Relaxed structures from a DFT study of an O vacancy holding one H in amorphous In-Zn oxide (In:Zn = 1:1)

They can include metastable forms and reference structures, such as a clean host or a free molecule. Learned potentials proposed many of the starting structures, and made any amorphous part.

A periodic cell (HIn36O89Zn36, charge +1), relaxed in r2SCAN:
162
Lattice="12.7925 0 0 0 12.7925 0 0 0 12.7925" pbc="T T T"
Zn 9.084 9.644 0.132
O 2.787 3.911 0.303
H 11.846 6.522 0.318
O 1.756 0.75 0.388
O 8.383 5.86 0.389
O 11.143 5.877 0.498
In 0.42 8.506 0.477
In 12.458 0.922 0.586
Zn 4.699 3.404 0.698
In 6.525 6.822 0.664
O 7.329 8.85 0.831
In 5.775 12.594 0.874
O 8.569 2.676 0.952
O 11.938 3 0.965
O 1.486 10.293 1.127
O 10.513 0.616 1.224
O 1.146 6.628 1.198
O 3.886 11.909 1.155
O 7.735 12.788 1.331
Zn 12.21 4.845 1.832
In 3.518 9.866 1.841
Zn 9.449 6.029 1.996
O 9.462 10.105 1.951
Zn 2.297 3.664 2.209
In 2.508 0.177 2.311
Zn 7.332 1.829 2.254
In 10.268 2.575 2.26
O 12.259 8.815 2.315
O 5.829 3.168 2.36
In 9.496 12.105 2.52
O 0.443 12.637 2.457
O 6.027 6.8 2.655
In 7.596 9.392 2.881
O 0.783 4.542 3.044
O 10.342 4.626 2.978
Zn 2.033 6.49 2.966
O 9 7.56 3.004
O 3.142 8.137 2.99
Zn 10.529 8.772 2.978
O 5.455 9.92 2.978
In 0.258 10.571 3.019
O 2.899 2.026 3.09
O 5.822 0.317 3.226
O 3.46 4.917 3.3
O 8.851 1.304 3.448
In 5.565 5.022 3.504
O 2.94 11.425 3.739
O 11.24 11.684 3.825
In 4.799 2.007 3.943
O 11.556 2.126 4.003
Zn 12.446 0.44 4.147
O 8.325 11.216 4.088
Zn 4.882 11.463 4.123
In 4.895 8.181 4.173
Zn 0.076 3.505 4.5
Zn 7.246 12.705 4.593
O 7.102 8.549 4.841
Zn 10.168 4.894 4.915
O 10.319 9.099 4.944
O 0.807 9.739 4.901
Zn 9.842 1.702 5.041
Zn 8.87 7.652 4.996
O 5.618 3.596 5.061
O 1.606 6.372 5.132
O 4.861 6.343 5.22
In 3.09 4.876 5.387
In 10.047 11.138 5.462
O 4.131 0.863 5.565
O 0.926 0.094 5.658
O 1.656 3.315 5.683
O 3.728 9.378 5.707
Zn 2.342 1.49 5.816
O 9.171 3.361 5.798
In 2.268 11.155 5.759
O 5.947 11.404 5.767
Zn 11.992 9.105 5.904
O 11.83 4.343 5.984
O 9.705 6.363 6.008
In 1.918 8.183 6.081
O 7.385 1.02 6.172
O 10.383 0.414 6.377
In 7.128 3.14 6.463
Zn 0.225 5.773 6.467
In 7.082 9.805 6.494
O 12.484 7.57 6.997
O 11.627 10.783 6.999
O 8.635 11.021 7.033
Zn 12.257 0.076 7.069
In 5.449 0.184 7.105
In 5.387 6.281 7.225
In 10.592 3.277 7.424
O 3.781 4.731 7.355
O 7.062 5 7.418
O 1.761 9.881 7.498
Zn 0.944 3.169 7.603
O 3.207 7.429 7.626
O 5.985 8.458 7.666
O 3.756 11.721 7.674
In 8.708 0.293 7.771
O 2.405 1.82 7.811
In 10.585 6.938 7.83
O 5.784 2.245 7.925
In 3.916 9.477 7.904
O 12.175 2.07 8.105
O 9.451 8.608 8.204
O 0.963 5.045 8.304
Zn 10.2 10.395 8.356
O 8.911 2.385 8.512
In 3.951 2.989 8.521
O 10.231 4.972 8.544
Zn 0.236 10.391 8.512
O 0.548 12.37 8.707
O 6.84 12.64 8.845
In 2.599 0.072 9.014
In 8.204 4.796 9.134
In 2.858 5.963 9.057
O 5.122 6.238 9.337
O 9.705 12.056 9.387
Zn 12.614 5.487 9.79
In 6.236 7.971 9.777
O 11.712 10.005 9.844
O 4.313 1.247 9.931
O 4.379 9.272 9.913
In 12.586 1.008 10.027
In 6.372 1.66 9.961
Zn 9.02 8.571 10.039
O 8.117 6.664 10.121
O 11.364 6.863 10.06
O 3.502 4.176 10.188
Zn 9.507 2.192 10.347
O 6.831 3.716 10.423
O 1.679 1.732 10.53
O 7.413 9.577 10.479
In 7.795 11.665 10.537
Zn 5.239 5.001 10.844
O 2.396 6.744 10.973
Zn 11.905 8.51 11.041
Zn 10.921 11.414 10.986
O 2.725 11.888 10.952
O 8.034 1.113 11.124
Zn 4.257 10.788 11.143
O 11.174 1.876 11.201
Zn 1.972 3.483 11.242
O 9.584 4.168 11.222
O 0.353 4.563 11.392
In 9.772 6.303 11.536
Zn 3.685 8.009 11.469
O 9.957 8.404 11.746
O 12.495 12.3 11.745
In 3.308 1.009 11.82
O 5.62 7.516 11.753
O 5.999 11.512 11.817
Zn 11.479 3.674 11.956
O 9.297 11.404 12.038
Zn 6.137 9.538 12.308
In 7.749 3.943 12.397
Zn 1.405 11.522 12.382
Zn 1.834 5.681 12.505
Zn 8.993 0.59 12.739
O 5.056 1.613 12.748
O 5.811 4.829 12.713
O 4.083 9.457 12.668

A periodic cell (HIn36O89Zn36, charge +1), relaxed in HSE06:
162
Lattice="12.7925 0 0 0 12.7925 0 0 0 12.7925" pbc="T T T"
Zn 9.07 9.639 0.125
O 2.798 3.926 0.307
O 1.758 0.717 0.394
O 8.386 5.86 0.386
H 11.85 6.526 0.389
O 11.147 5.88 0.533
In 0.422 8.529 0.477
In 12.456 0.888 0.615
In 6.53 6.809 0.65
Zn 4.709 3.404 0.692
O 7.314 8.835 0.831
In 5.766 12.589 0.853
O 8.553 2.67 0.952
O 11.919 2.954 0.969
O 1.502 10.297 1.137
O 10.502 0.592 1.226
O 1.201 6.694 1.189
O 3.913 11.877 1.221
O 7.71 12.783 1.337
In 3.531 9.841 1.821
Zn 12.151 4.782 1.864
O 9.427 10.117 1.947
Zn 9.45 6.029 1.999
Zn 2.296 3.665 2.218
In 2.517 0.167 2.315
Zn 7.315 1.827 2.256
In 10.246 2.546 2.255
O 12.246 8.851 2.297
O 5.813 3.178 2.361
In 9.48 12.104 2.528
O 0.455 12.626 2.469
O 6.016 6.773 2.632
In 7.592 9.383 2.873
O 0.77 4.543 3.033
O 10.314 4.596 2.981
Zn 2.048 6.505 2.955
O 9.006 7.569 2.994
O 3.164 8.152 2.996
Zn 10.519 8.809 2.974
O 5.462 9.903 2.977
In 0.262 10.571 3.022
O 2.916 2.015 3.069
O 5.827 0.343 3.244
O 3.452 4.918 3.327
O 8.852 1.302 3.445
In 5.553 5.019 3.503
O 2.944 11.469 3.787
O 11.233 11.678 3.819
In 4.797 2.02 3.946
O 11.556 2.123 3.995
O 8.328 11.219 4.092
Zn 4.89 11.465 4.091
Zn 12.44 0.432 4.152
In 4.903 8.18 4.17
Zn 0.071 3.512 4.509
Zn 7.245 12.707 4.599
O 7.105 8.557 4.833
Zn 10.159 4.874 4.934
O 10.329 9.111 4.941
O 0.814 9.734 4.894
Zn 9.848 1.697 5.041
O 5.671 3.596 5.034
Zn 8.888 7.664 4.981
O 1.606 6.389 5.147
O 4.864 6.354 5.217
In 3.074 4.896 5.394
In 10.047 11.136 5.46
O 4.149 0.945 5.605
O 0.926 0.095 5.672
O 1.659 3.327 5.688
O 3.728 9.373 5.709
Zn 2.337 1.493 5.843
O 9.177 3.343 5.82
In 2.253 11.15 5.76
O 5.932 11.413 5.76
Zn 11.998 9.105 5.909
O 11.829 4.34 6.009
O 9.704 6.367 5.998
In 1.934 8.191 6.079
O 7.388 1.015 6.184
O 10.379 0.395 6.371
In 7.135 3.132 6.458
Zn 0.223 5.784 6.481
In 7.062 9.819 6.469
O 12.456 7.566 7.006
O 11.629 10.784 6.998
O 8.627 11.002 7.013
Zn 12.255 0.084 7.08
In 5.452 0.189 7.096
In 5.396 6.288 7.208
O 3.796 4.735 7.339
In 10.58 3.279 7.449
O 7.049 4.993 7.402
O 1.764 9.886 7.486
Zn 0.933 3.186 7.604
O 3.206 7.437 7.626
O 5.987 8.472 7.656
O 3.758 11.732 7.677
In 8.709 0.272 7.764
O 2.4 1.84 7.837
In 10.57 6.926 7.825
O 5.791 2.253 7.923
In 3.914 9.481 7.89
O 12.17 2.082 8.111
O 9.465 8.589 8.23
O 0.982 5.063 8.317
Zn 10.202 10.377 8.348
O 8.925 2.342 8.503
In 3.963 2.993 8.502
O 10.163 4.977 8.526
Zn 0.237 10.414 8.51
O 0.565 12.392 8.721
O 6.834 12.635 8.834
In 2.616 0.086 9.01
In 2.884 5.963 9.04
In 8.166 4.832 9.121
O 5.145 6.244 9.312
O 9.671 12.023 9.377
Zn 12.686 5.537 9.835
In 6.22 7.983 9.768
O 11.717 10.014 9.846
O 4.325 1.264 9.933
In 6.386 1.66 9.929
O 4.376 9.275 9.892
In 12.613 1.026 10.035
O 8.105 6.657 10.144
O 11.362 6.843 10.065
Zn 9.001 8.546 10.055
O 3.527 4.182 10.16
Zn 9.492 2.198 10.346
O 6.865 3.708 10.412
O 7.398 9.57 10.474
In 7.782 11.655 10.523
O 1.69 1.748 10.551
Zn 5.263 4.999 10.825
O 2.395 6.73 10.946
O 2.733 11.902 10.946
Zn 11.895 8.508 11.032
Zn 10.912 11.423 10.976
O 8.018 1.102 11.115
Zn 4.255 10.786 11.13
O 11.175 1.874 11.162
Zn 2.002 3.509 11.238
O 9.608 4.17 11.252
O 0.368 4.562 11.416
Zn 3.683 8.005 11.442
In 9.788 6.291 11.541
O 5.614 7.499 11.744
In 3.294 1.013 11.811
O 9.953 8.384 11.754
O 5.996 11.501 11.814
O 12.488 12.313 11.752
Zn 11.496 3.646 11.955
O 9.277 11.395 12.021
Zn 6.129 9.521 12.302
In 7.773 3.95 12.393
Zn 1.403 11.527 12.381
Zn 1.836 5.696 12.516
O 4.076 9.452 12.649
Zn 8.968 0.561 12.739
O 5.837 4.813 12.692
O 5.01 1.588 12.775

A periodic cell (HIn36O89Zn36, charge +1), relaxed in r2SCAN:
162
Lattice="12.7925 0 0 0 12.7925 0 0 0 12.7925" pbc="T T T"
Zn 8.919 9.665 0.233
O 2.831 4.019 0.314
In 12.301 7.88 0.298
O 8.335 5.862 0.457
In 12.515 1.044 0.648
O 1.79 1.422 0.572
Zn 4.703 3.399 0.571
In 6.51 6.819 0.663
O 11.072 6.192 0.801
O 3.848 12.25 0.841
In 5.814 12.711 0.752
O 8.547 2.658 0.922
O 11.814 3.118 0.907
O 7.243 8.885 0.921
O 1.067 6.584 1.038
O 7.739 0.014 1.319
O 10.527 0.683 1.253
O 1.567 10.629 1.3
Zn 12.452 4.976 1.415
In 3.321 9.765 1.983
O 9.409 10.203 2.004
Zn 9.494 6.064 2.055
O 12.082 8.893 2.095
In 2.434 0.149 2.216
Zn 2.276 3.489 2.179
Zn 7.31 1.87 2.272
In 10.243 2.706 2.29
O 5.725 3.086 2.304
O 0.37 12.765 2.448
O 5.92 6.716 2.633
In 9.479 12.205 2.563
In 0.121 10.62 2.839
O 0.748 4.531 2.91
Zn 1.953 6.317 2.883
In 7.571 9.51 2.925
O 5.363 9.869 2.884
O 8.915 7.631 3.009
Zn 10.463 8.804 2.988
O 5.804 0.28 3.21
O 9.912 4.582 3.178
O 3.002 8.037 3.246
O 2.797 1.929 3.266
O 3.41 4.82 3.333
O 8.796 1.342 3.489
In 5.515 4.911 3.493
O 3.03 11.43 3.643
O 11.219 11.701 3.823
In 4.747 1.918 3.978
O 11.515 2.202 4.034
Zn 12.4 0.504 4.149
In 5.011 8.069 4.128
O 8.302 11.271 4.145
Zn 4.942 11.393 4.116
Zn 12.77 3.685 4.469
Zn 7.231 0.005 4.592
O 0.805 9.793 4.681
O 7.059 8.624 4.829
Zn 8.812 7.679 4.944
O 5.675 3.487 5.047
Zn 9.961 4.937 5.045
O 10.348 9.06 4.976
Zn 9.826 1.78 5.071
O 1.553 6.349 5.11
O 4.915 6.25 5.239
In 3.06 4.887 5.423
In 2.188 8.259 5.532
In 10.039 11.099 5.459
O 0.872 0.133 5.649
O 4.018 0.78 5.611
O 3.989 9.405 5.593
In 2.314 11.307 5.645
Zn 2.263 1.586 5.733
O 1.54 3.395 5.709
Zn 12.127 9.12 5.819
O 5.957 11.492 5.786
O 9.142 3.357 5.959
O 11.727 4.503 5.985
O 7.301 1.06 6.203
O 9.327 6.399 6.171
O 10.307 0.352 6.325
Zn 0.261 5.849 6.534
In 6.94 9.844 6.516
In 7.081 3.159 6.606
O 12.335 7.582 6.961
O 11.642 10.762 7.033
Zn 12.212 0.131 7.079
O 1.836 9.851 7.101
O 8.658 10.854 7.089
In 5.354 0.198 7.189
In 5.411 6.24 7.279
O 3.786 4.688 7.382
In 10.641 3.374 7.506
O 3.198 7.391 7.467
O 7.087 4.966 7.631
In 8.594 0.281 7.675
Zn 0.913 3.161 7.65
In 10.496 7.028 7.72
O 5.988 8.396 7.66
O 3.71 11.67 7.714
O 2.337 1.786 7.789
In 3.855 9.402 7.836
O 5.716 2.22 8.037
O 12.142 2.023 8.111
Zn 0.361 10.31 8.249
O 0.915 5.054 8.329
Zn 10.171 10.6 8.395
O 8.95 2.49 8.557
In 3.86 2.931 8.577
O 10.509 5.145 8.693
O 0.47 12.249 8.714
O 6.807 12.655 8.87
In 2.518 0.031 9.038
In 2.827 5.98 9
O 10.5 8.765 8.958
In 8.371 4.731 9.303
O 9.715 12.284 9.317
O 5.086 6.298 9.4
H 0.714 9.205 9.384
Zn 12.529 5.406 9.844
In 6.286 8.026 9.794
O 4.363 9.27 9.873
O 7.613 9.647 9.939
O 4.189 1.095 9.956
In 12.525 0.845 10.105
Zn 9.521 1.526 10.118
O 8.266 6.745 10.083
Zn 12.189 8.598 10.116
In 6.213 1.616 10.176
O 3.434 4.152 10.208
Zn 9.122 8.584 10.31
O 1.623 1.593 10.538
O 6.833 3.674 10.475
In 7.809 11.623 10.525
Zn 5.223 4.928 10.774
O 2.373 6.795 10.895
O 11.832 6.873 10.857
O 2.583 11.728 10.966
Zn 4.223 10.776 11.093
O 7.962 0.946 11.163
O 11.059 1.766 11.178
O 9.573 4.314 11.234
Zn 1.953 3.318 11.358
O 0.319 4.377 11.4
Zn 3.683 8.03 11.416
Zn 11.351 3.575 11.823
In 9.883 6.342 11.768
O 5.66 7.721 11.792
O 12.535 9.598 11.841
O 6.001 11.366 11.822
In 3.212 0.797 11.934
Zn 11.159 11.012 11.896
O 12.569 12.337 11.907
O 9.968 8.421 12.049
O 9.327 11.326 12.03
Zn 1.233 10.925 12.191
O 5.183 1.687 12.43
In 7.75 3.982 12.404
Zn 1.919 5.67 12.382
O 5.785 4.895 12.664
Zn 5.835 9.571 12.666
Zn 9.02 0.736 12.782
O 3.861 9.452 12.762

A periodic cell (HIn36O89Zn36, charge +1), relaxed in HSE06:
162
Lattice="12.7925 0 0 0 12.7925 0 0 0 12.7925" pbc="T T T"
Zn 8.981 0.747 0.006
Zn 8.895 9.645 0.214
In 12.316 7.876 0.277
O 2.87 4.018 0.35
O 8.338 5.868 0.452
O 1.783 1.402 0.569
Zn 4.741 3.385 0.606
In 12.511 1.038 0.65
In 6.512 6.804 0.666
O 11.086 6.196 0.787
In 5.784 12.672 0.788
O 8.547 2.668 0.911
O 11.808 3.099 0.908
O 7.212 8.872 0.915
O 3.826 12.199 0.889
O 1.075 6.606 1.041
O 10.52 0.672 1.243
O 7.702 0.034 1.335
O 1.541 10.56 1.285
Zn 12.463 4.967 1.403
Zn 9.505 6.062 2.048
O 12.022 8.912 2.035
In 3.319 9.769 1.954
O 9.351 10.226 1.984
In 2.438 0.18 2.221
Zn 2.298 3.518 2.224
Zn 7.309 1.886 2.27
In 10.237 2.709 2.282
O 5.734 3.09 2.353
O 0.382 12.739 2.433
O 5.904 6.683 2.627
In 9.45 12.215 2.551
In 0.084 10.602 2.776
O 0.747 4.551 2.92
Zn 1.949 6.344 2.897
In 7.541 9.522 2.903
O 5.341 9.871 2.881
O 8.897 7.639 2.97
Zn 10.419 8.836 2.957
O 5.765 0.251 3.245
O 9.919 4.578 3.17
O 3.008 8.053 3.238
O 2.83 1.933 3.268
O 3.412 4.839 3.372
O 8.81 1.354 3.464
In 5.509 4.901 3.521
O 2.986 11.435 3.633
O 11.206 11.689 3.783
In 4.758 1.898 4.019
O 11.508 2.219 4.02
Zn 12.353 0.511 4.097
In 5.01 8.055 4.101
O 8.303 11.276 4.135
Zn 4.881 11.346 4.178
Zn 12.772 3.692 4.486
O 0.757 9.739 4.633
Zn 7.192 12.758 4.602
O 7.051 8.635 4.799
Zn 8.803 7.69 4.898
O 10.335 9.079 4.944
Zn 9.963 4.92 5.048
Zn 9.814 1.777 5.059
O 5.677 3.478 5.063
O 1.569 6.37 5.151
O 4.921 6.258 5.251
In 3.059 4.901 5.443
In 10.039 11.106 5.435
In 2.053 11.28 5.473
O 0.819 0.182 5.624
In 2.24 8.257 5.566
O 4.029 9.371 5.576
O 4.025 0.778 5.659
O 1.557 3.401 5.727
Zn 2.277 1.581 5.791
Zn 12.086 9.082 5.812
O 5.948 11.467 5.812
O 9.14 3.344 5.962
O 11.731 4.5 6.013
O 9.324 6.418 6.12
O 7.305 1.039 6.201
O 10.307 0.337 6.303
In 6.948 9.823 6.495
In 7.087 3.133 6.6
Zn 0.263 5.854 6.562
O 12.301 7.57 6.973
O 11.653 10.757 7.011
Zn 12.193 0.176 7.096
O 1.886 9.968 7.05
O 8.657 10.837 7.054
In 5.373 0.173 7.213
In 5.459 6.244 7.264
O 3.802 4.716 7.385
In 10.613 3.37 7.521
O 3.166 7.469 7.495
O 7.083 4.942 7.613
In 8.609 0.272 7.667
Zn 0.914 3.183 7.663
In 10.466 6.996 7.695
O 6.014 8.389 7.657
O 2.357 1.809 7.829
In 3.893 9.466 7.817
O 5.718 2.215 8.027
O 3.902 11.653 8
O 12.141 2.048 8.104
Zn 0.393 10.364 8.221
O 0.953 5.081 8.364
Zn 10.165 10.572 8.351
O 8.96 2.396 8.528
In 3.887 2.954 8.585
O 10.348 5.136 8.629
O 0.514 12.294 8.705
O 10.465 8.732 8.929
O 6.845 12.665 8.873
In 2.889 6.009 8.986
In 2.575 0.059 9.074
In 8.334 4.767 9.299
H 0.681 9.207 9.329
O 9.71 12.239 9.302
O 5.106 6.289 9.374
In 6.26 8.027 9.803
O 4.353 9.23 9.867
O 4.225 1.174 10.012
Zn 12.786 5.511 9.98
O 7.575 9.643 9.978
In 12.582 0.86 10.116
Zn 9.549 1.462 10.103
In 6.26 1.616 10.124
O 8.211 6.743 10.105
Zn 12.142 8.619 10.101
O 3.457 4.17 10.204
Zn 9.087 8.56 10.278
O 6.86 3.666 10.468
In 7.803 11.617 10.529
O 1.662 1.598 10.558
Zn 5.24 4.928 10.78
O 2.364 6.761 10.889
O 11.853 6.888 10.875
Zn 4.238 10.774 11.032
O 2.604 11.751 10.989
O 11.096 1.783 11.126
O 7.969 0.939 11.154
O 9.592 4.341 11.238
Zn 2.004 3.317 11.387
Zn 3.658 8.031 11.405
O 0.367 4.372 11.485
Zn 11.362 3.574 11.815
In 9.889 6.348 11.773
O 5.635 7.677 11.798
O 12.52 9.601 11.82
O 5.99 11.361 11.833
Zn 11.149 11.029 11.887
O 12.566 12.348 11.905
In 3.236 0.786 11.968
O 9.945 8.413 12.013
O 9.311 11.317 12.024
Zn 1.23 10.928 12.187
In 7.782 3.996 12.391
Zn 1.981 5.669 12.438
O 5.151 1.647 12.531
Zn 5.812 9.547 12.641
O 5.819 4.869 12.663
O 3.846 9.443 12.746
